Relaxed surfaces of BaYCa5Bi2AlO6 (Cmcm)

Miller indices refer to the conventional cell with roughly a = 7.0 Å, b = 27.6 Å, c = 7.0 Å. A slab's termination, or an adsorbate's site, needn't be the most stable one. Unless it was free, the lattice is the bulk crystal's, which may come from another functional.

A (010) slab (2 Al, 2 Ba, 4 Bi, 10 Ca, 12 O and 2 Y atoms), relaxed in r2SCAN:
32
Lattice="6.9697 0 0 0 6.9789 0 0 0 27.1734" pbc="T T F"
Ba 1.742 0 7.719
Ca 5.227 3.489 8.38
Bi 5.227 0 8.627
Bi 1.742 3.489 8.625
O 5.227 3.489 10.534
Ca 3.55 1.81 10.993
Ca 6.905 1.81 10.993
Ca 3.55 5.169 10.993
Ca 6.905 5.169 10.993
O 1.742 0 11.636
O 5.227 1.401 12.537
O 0.343 3.489 12.535
O 3.142 3.489 12.535
O 5.227 5.578 12.537
Y 5.227 3.489 13.321
Al 5.227 0 13.586
Al 1.742 3.489 13.587
Y 1.742 0 13.852
O 3.828 0 14.638
O 6.626 0 14.638
O 1.742 2.089 14.637
O 1.742 4.89 14.637
O 5.227 3.489 15.538
Ca 0.065 1.68 16.181
Ca 3.42 1.68 16.181
Ca 0.065 5.299 16.181
Ca 3.42 5.299 16.181
O 1.742 0 16.639
Bi 5.227 0 18.548
Bi 1.742 3.489 18.546
Ca 1.742 0 18.793
Ba 5.227 3.489 19.455

A (021) slab (4 Al, 4 Ba, 8 Bi, 20 Ca, 24 O and 4 Y atoms), relaxed in r2SCAN:
64
Lattice="6.9789 0 0 -3.4895 15.5929 0 0 0 27.9414" pbc="T T F"
O 3.489 2.063 7.954
Bi 0 13.403 8.526
Ba 3.489 12.739 8.562
Ca 2.001 0.836 8.916
Ca 4.978 0.836 8.916
O 3.489 5.892 9.067
Y 3.489 3.758 9.281
Al 0 3.887 9.635
O 1.413 2.987 9.705
O 5.566 2.987 9.705
Ca 1.785 7.086 9.825
Ca 5.194 7.086 9.825
O 0 5.554 9.951
Bi 3.489 9.851 10.321
Ca 0 10.492 10.327
O 3.489 1.089 10.703
O 0 8.317 10.999
Bi 3.489 15.201 11.321
O 3.489 3.873 11.587
Ca 0 14.636 11.617
Ca 1.878 2.272 11.916
Ca 5.101 2.272 11.916
O 2.075 6.419 11.999
O 4.904 6.419 11.999
Y 0 5.759 12.338
Al 3.489 5.438 12.367
Ca -1.674 8.566 12.788
Ca 1.674 8.566 12.788
Ba 3.489 12.202 12.999
O 0 3.747 13.204
Bi 0 11.488 13.412
O 0 7.374 13.838
O 3.489 5.103 14.103
Bi 3.489 0.99 14.529
O 3.489 8.731 14.738
Ba 0 0.276 14.943
Ca 1.815 3.911 15.153
Ca 5.164 3.911 15.153
Y 3.489 6.719 15.604
Al 0 7.039 15.575
O 1.414 6.059 15.943
O 5.565 6.059 15.943
Ca -1.611 10.206 16.026
Ca 1.611 10.206 16.026
Ca 0 13.434 16.325
O 0 8.604 16.355
Bi 3.489 12.869 16.62
O 3.489 4.16 16.942
O 0 11.388 17.239
Ca 3.489 1.985 17.614
Bi 0 2.626 17.621
O 3.489 6.924 17.991
Ca 1.704 5.392 18.117
Ca 5.275 5.392 18.117
O -2.077 9.491 18.236
O 2.077 9.491 18.236
Al 3.489 8.59 18.307
Y 0 8.719 18.661
O 0 6.586 18.875
Ca -1.488 11.641 19.025
Ca 1.488 11.641 19.025
Bi 0 14.667 19.416
Ba 3.489 15.331 19.379
O 0 10.415 19.987

A (110) slab (4 Al, 4 Ba, 8 Bi, 20 Ca, 24 O and 4 Y atoms), relaxed in r2SCAN with the first 24 atoms held:
64
Lattice="6.9697 0 0 0 14.3784 0 0 0 29.3406" pbc="T T F"
Ca 5.227 2.43 12.398
Bi 1.742 2.799 12.49
Ca 0.08 10.579 12.547
Ca 3.405 10.579 12.547
O 1.742 8.965 12.58
O 5.227 4.597 12.94
O 0.339 6.599 13.441
O 3.146 6.599 13.441
Y 5.227 7.387 13.638
Al 1.742 7.616 13.695
O 5.227 9.528 14.173
Ca 3.565 4.689 14.67
Ca 6.89 4.689 14.67
Bi 1.742 12.287 14.864
Ba 5.227 13.129 15.074
O 1.742 8.281 15.315
O 5.227 6.097 15.459
Ba 1.742 1.249 15.699
Bi 5.227 2.091 15.91
Ca 0.08 9.689 16.103
Ca 3.405 9.689 16.103
O 1.742 4.85 16.6
Al 5.227 6.763 17.079
Y 1.742 6.991 17.136
Bi 1.708 14.002 8.137
Ba 5.177 0.426 8.302
Ca 3.574 6.489 8.252
O 4.884 7.971 8.677
O 1.8 9.897 8.656
Ba 1.659 2.97 8.996
Bi 5.149 3.764 9.08
Ca 0.247 11.232 9.306
Ca 3.304 11.251 9.339
O 2.025 6.428 10.044
Al 5.199 8.49 10.28
Y 1.781 8.62 10.334
O 6.647 9.446 10.598
O 3.84 9.525 10.718
O 1.731 11.521 11.132
Ca 6.933 5.591 11.331
O 5.258 7.125 11.43
Ca 3.601 5.49 11.466
Bi 5.23 13.301 11.529
Ca 1.733 13.689 11.493
O 6.643 7.786 17.328
O 3.8 7.74 17.367
Ca 0.024 3.74 17.962
O 1.762 9.82 17.958
Ca 1.769 12.066 18.125
O 5.377 5.395 18.229
Bi 5.235 11.625 18.386
Ca 3.762 3.595 18.598
Ca 5.387 0.622 18.872
Bi 1.884 0.985 19.267
Ca 3.497 8.902 19.302
Ca 6.959 8.942 19.277
O 1.688 7.292 19.538
O 5.617 2.794 19.627
Y 5.355 5.851 20.336
O 5.249 7.887 20.274
O 3.33 5.04 20.428
Al 1.83 5.821 20.398
O 0.404 5 20.876
Ca 0.179 2.769 21.106

A (241) slab (8 Al, 8 Ba, 16 Bi, 40 Ca, 48 O and 8 Y atoms), relaxed in r2SCAN with the first 50 atoms held:
128
Lattice="15.5889 0 0 -4.6701 15.2809 0 0 0 26.973" pbc="T T F"
Al 9.353 6.05 11.349
O 5.305 4.974 11.502
Ca -0.892 3.339 11.66
Ca 6.982 3.403 11.805
O -0.303 7.382 11.774
Bi 4.674 1.012 11.894
O 13.4 5.219 12.049
O 6.236 8.487 11.968
Ca 10.915 12.199 12.017
Ca 12.469 0.533 12.108
O 9.984 7.513 12.076
O 1.558 4.245 12.157
Bi 3.12 11.72 12.231
Ca 0.813 9.329 12.32
O 8.097 5.35 12.351
Ca 8.686 9.394 12.465
O 2.489 7.758 12.623
Al -1.558 6.682 12.776
Y 6.236 6.473 12.869
O 12.776 7.895 12.921
O 10.915 10.159 12.929
Ca 11.723 3.947 13.019
Ca 4.008 4.011 13.164
Ba 0.004 13.15 13.3
Bi 9.353 1.519 13.377
Bi 7.799 12.488 13.596
Ba 1.558 0.857 13.673
Ca -2.446 9.996 13.81
O 6.236 3.847 14.044
Ca 5.428 10.06 13.954
O 4.375 6.111 14.052
Y 10.915 7.534 14.104
Al 3.12 7.325 14.197
O -0.927 6.249 14.351
Ca 8.465 4.613 14.509
O 9.054 8.656 14.622
Bi 14.031 2.286 14.742
Ca 0.749 4.677 14.653
O 0.004 9.761 14.816
O 7.167 6.493 14.898
O 3.751 8.788 14.924
Ca 4.682 13.473 14.865
Ca 6.236 1.808 14.956
O 10.915 5.52 15.005
Bi -3.112 12.994 15.079
O 1.865 6.625 15.199
Ca 10.169 10.604 15.168
Ca 2.454 10.668 15.313
O 11.846 9.032 15.471
Al 7.799 7.956 15.624
O 1.086 3.809 7.641
Bi 4.52 9.821 7.993
Ba 9.259 13.599 8.13
Ca 2.426 7.45 8.344
O 3.797 0.785 8.414
Ca 10.506 7.665 8.477
Al 0.072 4.724 8.572
Y 7.822 4.902 8.595
Ca 2.456 2.522 8.716
O 11.387 3.84 8.705
Ca 5.496 1.956 8.966
Ca 13.008 2.253 8.958
O 4.344 3.783 8.999
O 6.152 6.013 9.046
Bi 6.271 15.049 9.024
O 0.508 6.312 9.079
Bi 9.299 10.361 9.325
O 14.307 4.124 9.426
Ca 1.769 10.811 9.405
O 12.401 7.336 9.491
Ca 6.839 8.126 9.545
O 7.735 3.141 9.624
O 8.944 6.419 9.606
Ca -0.825 8.081 9.707
Ca -1.626 14.54 9.653
Al 4.733 5.246 9.85
Y 12.386 5.176 10.038
O 3.431 6.446 10.038
O 1.512 8.755 10.041
Ca 10.187 2.755 10.231
Ba 6.165 11.878 10.314
Bi 0.012 0.263 10.398
Bi -1.454 11.232 10.619
Ca 3.846 8.629 11.014
Ba 3.324 14.907 10.951
O 12.5 2.612 11.201
Ca 11.704 8.888 11.168
O 10.577 4.818 11.296
Y 1.562 6.221 11.252
Y 0 7.785 15.721
O 6.574 9.189 15.677
Ca 5.447 5.119 15.805
O 4.651 11.395 15.772
Ca 13.305 5.378 15.959
Ba 9.157 14.38 16.023
Bi 3.016 2.775 16.354
Bi 1.55 13.744 16.575
Ba 10.986 2.129 16.659
Ca 6.964 11.252 16.742
O 0.05 5.252 16.932
O -1.868 7.561 16.935
Y 4.766 8.831 16.935
Al 12.418 8.761 17.123
Ca 2.387 5.926 17.266
O 9.416 10.865 17.349
Ca -1.482 14.748 17.32
Ca 10.312 5.88 17.428
O 8.208 7.588 17.367
O 4.75 6.671 17.482
O 2.844 9.882 17.547
Ca -0.207 3.195 17.568
Bi 7.852 3.646 17.648
O 1.054 7.695 17.894
O 10.999 7.993 17.927
Bi 6.21 14.239 17.949
O -2.782 10.224 17.974
Ca 4.143 11.754 18.016
Ca 11.655 12.051 18.007
O 5.764 10.167 18.268
Ca -0.894 11.485 18.258
Y 9.329 9.105 18.378
Al 1.49 9.283 18.401
Ca 6.645 6.341 18.496
Ca -0.864 6.557 18.629
O -2.235 13.222 18.559
Ba 7.892 0.408 18.843
Bi 12.632 4.186 18.98
O 0.477 10.197 19.332

A (150) slab (6 Al, 6 Ba, 12 Bi, 30 Ca, 36 O and 6 Y atoms), relaxed in r2SCAN:
96
Lattice="6.9697 0 0 0 22.3377 0 0 0 30.6832" pbc="T T F"
Ca 5.227 14.24 8.224
Bi 1.742 14.615 8.216
O 1.742 18.869 8.779
Ca 0.058 17.456 8.967
Ca 3.427 17.456 8.967
O 1.742 0.434 9.407
O 5.227 15.901 9.581
Ba 1.742 11.353 9.678
O 5.227 18.819 9.687
Y 1.742 20.689 9.906
Al 5.227 20.45 10.151
Bi 5.227 11.998 10.484
O 3.819 21.228 10.626
O 6.635 21.228 10.626
Ca 0.252 1.155 10.782
Ca 3.233 1.155 10.782
Ca 3.502 14.907 11.114
Ca 6.953 14.907 11.114
O 0.338 17.196 11.223
O 3.147 17.196 11.223
Bi 1.742 3.995 11.436
Y 5.227 17.655 11.782
Al 1.742 17.929 11.988
O 1.742 19.677 11.956
Ba 5.227 4.486 12.174
O 1.742 0.219 12.343
Ca 5.227 9.277 12.455
O 5.227 15.585 12.508
Bi 1.742 9.48 12.67
O 1.742 14.008 12.721
Ca 0.12 20.989 12.938
Ca 3.365 20.989 12.938
Ca 3.541 12.184 13.411
Ca 6.913 12.184 13.411
O 5.227 19.116 13.422
Bi 5.227 1.353 13.659
O 1.742 17.519 13.698
Ca 1.742 1.73 13.986
Ba 1.742 6.205 14.042
O 5.227 10.624 14.136
Al 5.227 15.217 14.222
O 5.227 13.478 14.327
Y 1.742 15.421 14.425
Bi 5.227 6.804 14.813
O 3.831 15.902 15.011
O 6.624 15.902 15.011
Ca 0.059 18.167 15.136
Ca 3.426 18.167 15.136
Ca 3.544 9.622 15.547
Ca 6.911 9.622 15.547
O 0.346 11.886 15.672
O 3.139 11.886 15.672
Bi 1.742 20.984 15.87
Y 5.227 12.368 16.258
O 1.742 14.311 16.356
Al 1.742 12.572 16.461
O 1.742 17.165 16.547
Ba 5.227 21.584 16.642
Ca 5.227 3.721 16.697
Bi 1.742 4.098 17.024
O 5.227 10.27 16.986
O 1.742 8.672 17.261
Ca 0.057 15.605 17.272
Ca 3.428 15.605 17.272
Ca 3.605 6.799 17.745
Ca 6.85 6.799 17.745
O 5.227 13.78 17.963
Bi 5.227 18.309 18.013
O 1.742 12.203 18.175
Ca 1.742 18.512 18.228
O 5.227 5.232 18.34
Ba 1.742 0.965 18.509
O 5.227 8.111 18.727
Al 5.227 9.86 18.695
Y 1.742 10.134 18.902
Bi 5.227 1.456 19.247
O 3.823 10.592 19.46
O 6.632 10.592 19.46
Ca 0.017 12.881 19.569
Ca 3.468 12.881 19.569
Ca 3.737 4.296 19.901
Ca 6.718 4.296 19.901
O 0.334 6.561 20.057
O 3.15 6.561 20.057
Bi 1.742 15.791 20.2
Al 1.742 7.339 20.532
Y 5.227 7.099 20.778
O 1.742 8.97 20.996
Ba 5.227 16.435 21.005
O 1.742 11.888 21.102
O 5.227 5.018 21.276
Ca 3.543 10.333 21.717
Ca 6.911 10.333 21.717
O 5.227 8.92 21.904
Bi 5.227 13.173 22.467
Ca 1.742 13.549 22.459

A (112) slab (8 Al, 8 Ba, 16 Bi, 40 Ca, 48 O and 8 Y atoms), relaxed in r2SCAN:
128
Lattice="14.3784 0 0 -3.3874 15.2291 0 0 0 27.8316" pbc="T T F"
O 7.211 5.992 7.631
O 1.975 13.23 7.811
Bi 1.322 5.941 7.956
Ca -0.105 13.657 7.965
Ca 9.634 1.72 8.229
Ca 7.883 9.866 8.309
Ca 8.882 5.096 8.538
O 6.077 11.231 8.45
Y 3.79 14.285 8.488
Al 6.139 6.831 8.574
O 8.006 2.961 8.728
O 5.915 14.888 8.949
Ca 3.773 4.161 8.977
Bi 10.416 8.027 9.072
Ca 2.262 11.397 9.122
Ba -0.61 8.372 9.198
O 6.503 8.375 9.233
Ba 13.441 0.865 9.282
O 6.276 0.683 9.393
Bi 2.38 1.08 9.384
O 4.954 6.075 9.536
Ca 6.979 12.797 9.661
Al 6.853 2.289 9.889
Y 5.331 10.064 10.137
O 3.203 9.638 10.239
O 3.306 13.125 10.208
Bi 11.447 3.371 10.334
O 5.486 3.292 10.37
Ca 3.084 7.173 10.38
O 8.143 10.693 10.412
Bi -0.512 11.817 10.715
Ca 1.509 14.686 10.717
Ca 0.829 4.453 10.804
Ca 10.301 10.784 10.883
Ca 9.609 0.622 11.245
O 3.019 4.639 11.182
Ca 7.945 8.098 11.182
O 5.654 11.964 11.294
O 7.751 1.969 11.396
Y 5.655 5.226 11.519
Al 4.239 12.889 11.681
Ca 3.775 2.628 11.897
Bi 8.986 14.041 12.012
O 7.702 5.828 12.084
Ba 11.377 6.522 12.138
O 6.152 9.211 12.067
O 4.456 6.904 12.327
Ca 2.074 10.028 12.257
O 4.798 14.411 12.325
Ba -2.041 14.613 12.455
Ca 8.785 3.612 12.572
Bi 0.343 7.292 12.641
Ca 7.287 11.116 12.59
O 3.174 12.044 12.771
O 4.878 0.164 12.921
Al 5.096 8.31 13.147
Y 6.979 0.847 13.175
O 4.911 4.089 13.273
Ca 3.038 5.475 13.434
O 9.817 1.364 13.451
Ca 11.935 2.006 13.558
O 3.708 9.246 13.68
Ca 1.323 12.922 13.737
Bi 9.919 9.398 13.86
Bi 1.072 2.642 13.972
Ca 6.281 14.347 14.095
O 7.283 2.793 14.152
Ca -0.944 10.033 14.274
Ca 7.953 6.564 14.397
O 1.174 10.675 14.38
O 6.08 7.951 14.559
Al 5.895 3.73 14.685
Y 4.012 11.192 14.657
O 6.113 11.876 14.911
O 4.429 15.224 15.06
Ca 3.704 0.923 15.242
Bi 10.648 4.747 15.19
Ca 2.206 8.428 15.26
Ba 9.644 12.656 15.377
O 6.535 5.135 15.505
O 2.806 12.858 15.506
Ca 8.917 2.011 15.574
Ba -0.386 5.518 15.693
O 3.289 6.212 15.747
O 4.839 2.828 15.764
Bi -1.382 13.227 15.82
Ca 7.216 9.411 15.934
Al 3.364 14.38 16.151
Y 5.336 6.813 16.312
O 3.24 10.07 16.436
O 5.337 0.076 16.538
Ca 3.046 3.941 16.65
O 7.972 7.4 16.649
Ca 1.382 11.417 16.587
Ca 0.69 1.256 16.948
Ca 10.162 7.586 17.028
Bi 11.503 0.223 17.116
Ca 6.094 12.582 17.114
O 2.848 1.346 17.419
Ca 7.907 4.866 17.452
Bi -0.456 8.668 17.498
O 5.505 8.747 17.462
O 7.788 2.401 17.592
O 4.297 14.144 17.624
Y 5.66 1.975 17.695
Al 4.138 9.75 17.943
Ca 0.624 14.472 18.17
O 6.037 5.965 18.295
Bi 8.611 10.959 18.448
O 4.715 11.356 18.439
Ba -2.45 11.174 18.55
O 4.488 3.664 18.599
Ba 11.601 3.667 18.634
Ca 8.729 0.642 18.709
Bi 0.575 4.012 18.759
Ca 7.218 7.878 18.855
O 1.689 12.38 18.883
O 2.985 9.078 19.103
Al 4.852 5.208 19.257
Ca 2.109 6.944 19.293
Y 3.814 12.983 19.343
O 4.914 0.809 19.381
Ca 3.108 2.173 19.522
Ca 1.357 10.319 19.603
Bi 9.669 6.099 19.875
Ca 7.709 13.612 19.867
O 5.629 14.038 20.02
O 3.78 6.047 20.201

A (120) slab (8 Al, 8 Ba, 16 Bi, 40 Ca, 48 O and 8 Y atoms), relaxed in r2SCAN with the first 52 atoms held:
128
Lattice="6.9697 0 0 0 31.1941 0 0 0 27.9497" pbc="T T F"
Ca 1.742 0.102 11.684
Ba 5.227 16.007 11.838
O 0.339 24.022 11.947
O 3.146 24.022 11.947
Ca 0.08 28.102 11.938
Ca 3.405 28.102 11.938
Ca 0.08 12.426 12.096
Ca 3.405 12.426 12.096
Y 5.227 24.749 12.31
Al 5.227 9.357 12.413
Al 1.742 24.96 12.416
Y 1.742 9.568 12.519
Ca 3.565 21.891 12.733
Ca 6.89 21.891 12.733
Ca 3.565 6.215 12.891
Ca 6.89 6.215 12.891
O 3.824 10.294 12.882
O 6.631 10.294 12.882
Ba 1.742 18.31 12.991
Ca 5.227 3.02 13.144
O 5.227 7.797 13.209
Bi 1.742 3.361 13.315
O 5.227 26.723 13.298
Bi 5.227 19.086 13.379
O 1.742 12.14 13.805
O 5.227 23.095 13.808
O 5.227 5.019 14.144
O 1.742 25.258 14.141
Bi 5.227 13.797 14.635
Bi 1.742 29.266 14.571
O 1.742 9.361 14.741
O 1.742 21.63 14.652
Ca 1.742 14.138 14.805
Ba 5.227 30.043 14.959
O 0.339 6.864 15.068
O 3.146 6.864 15.068
Ca 0.08 10.943 15.059
Ca 3.405 10.943 15.059
Ca 0.08 26.461 15.217
Ca 3.405 26.461 15.217
Y 5.227 7.591 15.431
Al 1.742 7.801 15.537
Al 5.227 23.393 15.534
Y 1.742 23.603 15.639
Ca 3.565 4.733 15.853
Ca 6.89 4.733 15.853
Ca 3.565 20.251 16.011
Ca 6.89 20.251 16.011
O 3.824 24.33 16.003
O 6.631 24.33 16.003
Ba 1.742 1.151 16.111
Ca 5.227 17.056 16.265
O 1.742 28.301 7.999
O 5.225 8.967 8.112
Bi 1.742 1.191 8.405
Bi 5.225 16.845 8.398
Ba 5.227 2.001 8.679
O 0.246 11.792 8.691
O 3.24 11.791 8.691
Ca 1.744 17.549 8.897
Ca 0.256 29.549 8.949
Ca 3.229 29.549 8.949
Y 5.228 10.852 8.984
O 1.742 24.52 9.035
Ca 3.617 13.925 9.098
Ca 6.836 13.925 9.097
O 1.742 9.248 9.196
Al 1.743 11.009 9.281
Y 1.742 26.643 9.334
Ca 3.633 8.101 9.39
Ca 6.82 8.1 9.39
Al 5.227 26.506 9.579
O 3.825 27.402 9.742
O 6.629 27.402 9.742
Ca 0.043 23.33 9.776
Ca 3.441 23.33 9.776
O 5.227 24.847 9.918
Ba 1.742 4.233 9.989
Bi 5.227 5.175 10.088
Ca 5.228 19.957 10.224
Bi 1.742 20.497 10.18
O 5.227 13.152 10.462
O 5.227 9.319 10.655
O 1.742 29.262 10.752
O 5.227 22.096 10.94
O 1.742 11.347 11.031
Bi 1.742 15.286 11.307
Bi 5.227 30.882 11.466
O 1.742 26.53 11.65
O 1.743 7.442 11.908
O 5.227 9.716 16.041
O 5.227 21.822 16.3
Bi 1.743 17.471 16.483
Bi 5.228 1.872 16.643
O 5.227 5.811 16.919
O 1.742 26.256 17.009
O 5.227 19.09 17.198
O 1.742 7.839 17.295
O 1.743 4.006 17.488
Ca 1.742 28.395 17.726
Bi 5.227 27.855 17.77
Bi 1.743 11.984 17.861
Ba 5.227 12.926 17.961
O 1.742 23.505 18.031
O 0.341 20.951 18.207
O 3.144 20.951 18.207
Ca 3.529 25.022 18.174
Ca 6.926 25.022 18.174
Al 1.742 21.847 18.37
Ca 0.15 9.058 18.559
Ca 3.337 9.057 18.56
Y 5.227 21.71 18.616
Al 5.227 6.15 18.669
O 5.228 7.91 18.753
Ca 0.133 3.234 18.853
Ca 3.352 3.234 18.851
O 5.227 23.833 18.915
Y 1.742 6.307 18.965
Ca 3.741 18.804 19
Ca 6.714 18.804 19
Ca 5.226 30.804 19.053
O 3.729 5.368 19.258
O 6.724 5.367 19.259
Ba 1.743 15.157 19.271
Bi 5.227 15.967 19.545
Bi 1.744 0.313 19.552
O 1.744 8.191 19.838
O 5.227 20.052 19.95

A (201) slab (8 Al, 8 Ba, 16 Bi, 40 Ca, 48 O and 8 Y atoms), relaxed in r2SCAN:
128
Lattice="15.5889 0 0 -7.7945 13.9485 0 0 0 28.1944" pbc="T T F"
O 5.973 8.198 7.742
Ca 10.53 4.463 7.831
Ca 2.487 9.561 8.272
O 12.514 4.96 8.432
O 0.831 8.117 8.462
Bi 4.601 2.013 8.648
O 9.928 6.427 8.566
Ca 7.171 9.685 8.718
Ba -3.206 12.59 8.666
Al 5.013 7.301 8.757
Bi 4.607 11.946 8.843
Y -3.574 7.052 9.148
Ca 12.269 1.022 9.171
O -2.803 9.012 9.158
Ca 6.882 4.146 9.528
Ca -0.927 4.776 9.512
O 3.619 8.022 9.466
Ca -0.628 9.425 9.488
O 5.42 5.915 9.679
Bi 9.524 2.18 9.966
Al 9.091 6.958 10.041
Bi -6.227 11.814 10.111
Ba 1.637 1.346 10.175
Y 1.616 7.249 10.272
O 7.903 8.229 10.299
O 1.605 10.188 10.297
O 1.303 5.105 10.52
Ca 1.743 12.346 10.538
O -2.286 6.051 10.695
Ca 3.917 4.465 10.78
O 8.196 5.639 10.758
O 10.576 7.438 10.948
Ca 11.689 4.467 11.132
Ca -3.847 9.665 11.076
O -0.246 8.04 11.201
Ca 3.919 9.57 11.256
Bi 14.052 2.27 11.543
O 6.151 3.779 11.644
Y 6.343 6.835 11.62
Ca 5.924 1.547 11.683
Bi -1.524 12.026 11.731
Ba 6.339 12.67 11.841
Al -1.498 7.058 11.896
O 2.428 8.1 12.241
O 5.976 8.942 12.226
Ca 8.404 9.469 12.231
Ca 8.282 4.253 12.449
O 4.299 6.024 12.476
O -2.736 8.112 12.501
Ca 0.774 9.595 12.504
Ca 0.917 4.486 12.778
O -0.823 5.971 13.084
Y 10.924 7.218 13.196
O -4.745 9.993 13.212
Ca -4.891 12.225 13.165
Ba 10.944 1.321 13.319
Bi 3.042 2.014 13.311
O 11.103 4.985 13.305
Al 3.176 7.027 13.409
O 7.073 5.926 13.496
Bi 3.152 11.882 13.49
Ca 5.344 4.438 13.795
O 8.93 7.942 13.933
Ca -2.134 4.353 14.094
Ca -2.536 9.595 14.1
O 1.989 6.006 14.261
Ca 5.575 9.51 14.399
Bi 7.766 2.067 14.704
O 3.846 8.022 14.698
Al 7.742 6.922 14.786
O -0.184 8.963 14.889
Bi 7.877 11.935 14.883
Ba -0.026 12.628 14.875
Ca 0.221 1.724 15.029
O 0.075 3.955 14.982
Y -0.005 6.731 14.998
O -3.847 7.977 15.11
Ca 10.002 9.463 15.416
Ca 10.145 4.354 15.69
O -1.934 5.837 15.694
O 6.62 7.924 15.718
Ca 2.636 9.696 15.746
Ca 2.515 4.48 15.963
O 4.943 5.007 15.968
O 8.491 5.848 15.953
Al -3.172 6.891 16.298
Ba 4.58 1.279 16.354
Bi 12.443 1.922 16.463
Ca 4.995 12.402 16.511
Y 4.576 7.114 16.575
O 4.768 10.169 16.55
Bi -3.133 11.679 16.651
Ca 7 4.378 16.939
O 11.165 5.908 16.993
Ca -0.823 4.283 17.118
Ca -0.77 9.481 17.063
O 0.342 6.51 17.246
O 2.723 8.31 17.436
Ca 7.001 9.483 17.415
O -2.384 7.898 17.499
Ca 9.176 1.603 17.656
O 9.616 8.844 17.674
O 9.314 3.76 17.897
O 3.016 5.719 17.896
Y 9.303 6.699 17.923
Ba -6.307 12.603 18.019
Bi 1.557 2.134 18.083
Al 1.828 6.991 18.154
Bi 1.394 11.768 18.228
O 5.499 8.033 18.516
Ca 11.547 4.523 18.706
O 7.3 5.927 18.728
Ca -3.744 9.173 18.682
Ca 4.037 9.803 18.666
O -1.867 4.936 19.036
Y -1.096 6.897 19.046
Ca -1.35 12.927 19.023
Bi 6.312 2.003 19.351
Al 5.906 6.647 19.437
Ba 14.125 1.359 19.529
Ca 3.748 4.264 19.477
Bi 6.318 11.935 19.547
O 0.991 7.522 19.629
O 10.088 5.831 19.732
O -1.595 8.989 19.762
Ca 8.432 4.387 19.922
Ca 0.389 9.486 20.364
O 4.946 5.75 20.452

A (221) slab (8 Al, 8 Ba, 16 Bi, 40 Ca, 48 O and 8 Y atoms), relaxed in r2SCAN with the first 46 atoms held:
128
Lattice="14.3784 0 0 -1.6937 15.4967 0 0 0 27.8146" pbc="T T F"
Ca 2.995 11.977 11.775
Ca 3.799 4.304 11.929
Ba -0.445 14.066 11.905
Bi 1.106 6.394 12.063
O 7.272 6.433 12.143
O 7.834 10.264 12.055
O 4.905 8.072 12.305
O 7.78 1.155 12.465
O 5.413 2.794 12.626
Bi 11.579 2.833 12.707
O 3.157 14.459 12.715
Ca 8.885 4.923 12.84
Ba 11.436 10.658 12.865
Ca 7.996 12.747 12.995
Al 5.922 6.921 13.147
Ca 2.995 8.986 13.228
O 4.404 10.826 13.211
Y 5.298 14.693 13.197
Ca 3.799 1.312 13.382
Ca 0.736 3.219 13.502
O 4.905 5.547 13.531
Bi 0.398 11.023 13.617
O 8.087 14.998 13.825
O 2.903 3.456 13.99
Bi 10.593 7.431 14.198
O 6.086 12.907 14.283
Ca 10.255 15.235 14.312
Ca 8.885 1.645 14.432
Y 5.693 3.761 14.618
O 6.587 7.628 14.604
Ca 7.996 9.469 14.587
Al 5.069 11.534 14.668
Ca 2.995 5.708 14.82
Ba -0.445 7.796 14.95
Ca 2.105 13.531 14.974
Bi 1.106 0.125 15.108
O 7.834 3.995 15.1
O 7.272 0.164 15.188
O 4.905 1.803 15.35
O 6.086 10.382 15.51
O 3.719 12.021 15.671
O 3.157 8.19 15.76
Bi 9.885 12.06 15.752
Ba 11.436 4.389 15.91
Ca 7.192 14.151 15.885
Ca 7.996 6.477 16.04
O 5.246 1.174 7.721
Bi 12.236 4.269 8.121
O 7.627 10.033 8.211
Ca 9.631 6.201 8.461
Ca 8.589 14.614 8.494
Y 7.156 0.873 8.601
O 8.185 4.494 8.565
Ca 4.686 2.99 8.833
Al 6.858 8.683 8.768
Ca 12.449 11.757 8.803
Ba 0.955 4.898 8.88
Ca 2.625 15.051 8.918
Ca 3.76 10.577 8.994
Bi 1.062 12.279 8.97
O 7.331 13.027 9.021
O 9.326 0.895 9.307
O 7.713 7.315 9.298
O 4.805 14.472 9.294
O 5.272 8.876 9.422
Ca 8.607 11.241 9.644
Bi 11.587 9.013 9.72
Ca 9.573 3.295 9.788
Ba 13.156 1.553 9.938
O 4.781 5.185 9.978
Al 5.902 13.286 10.012
O 6.256 2.067 10.054
Y 7.016 5.313 10.137
Bi 2.142 1.835 10.415
Ca 3.926 7.354 10.43
O 4.982 11.788 10.397
O 9.747 5.791 10.741
Ca 0.635 9.506 10.716
Bi 10.615 13.658 10.795
O 2.922 9.642 10.889
Ca 11.903 5.91 11.12
Ca 8.922 7.836 11.312
O 7.895 3.694 11.388
Ca 9.622 0.235 11.559
Y 5.68 10.033 11.575
O 6.572 13.84 11.563
Al 6.807 2.371 11.672
Al 5.878 0.587 16.143
Y 5.311 8.421 16.239
Ca 3.063 2.723 16.256
O 4.419 4.614 16.252
O 3.096 14.761 16.426
Ca 2.069 10.618 16.502
Ca -0.912 12.545 16.694
O 8.069 8.812 16.925
Bi 0.376 4.797 17.02
Ca 10.356 8.948 17.099
O 1.244 12.664 17.073
Bi 10.543 1.123 17.4
O 6.009 6.667 17.418
Ca 7.065 11.101 17.384
Y 3.975 13.142 17.677
O 6.429 0.891 17.76
Al 5.089 5.168 17.802
O 6.21 13.27 17.837
Ba 13.907 1.404 17.877
Ca 1.418 15.16 18.027
Bi -0.596 9.441 18.095
Ca 2.384 7.213 18.171
O 5.719 9.578 18.393
O 3.359 2.063 18.507
O 6.186 3.983 18.52
O 3.278 11.14 18.517
O 3.66 5.427 18.793
Bi 9.929 6.176 18.844
Ca 7.23 7.877 18.821
Ca 8.366 3.403 18.896
Ba 10.036 13.557 18.935
Ca 12.92 6.698 19.012
Al 4.133 9.772 19.046
Ca 6.305 15.464 18.981
Y 5.529 2.085 19.214
O 2.806 13.96 19.249
Ca 2.402 3.841 19.32
Ca 1.36 12.253 19.353
O 3.364 8.421 19.604
Bi -1.245 14.186 19.693
O 7.439 1.784 20.094
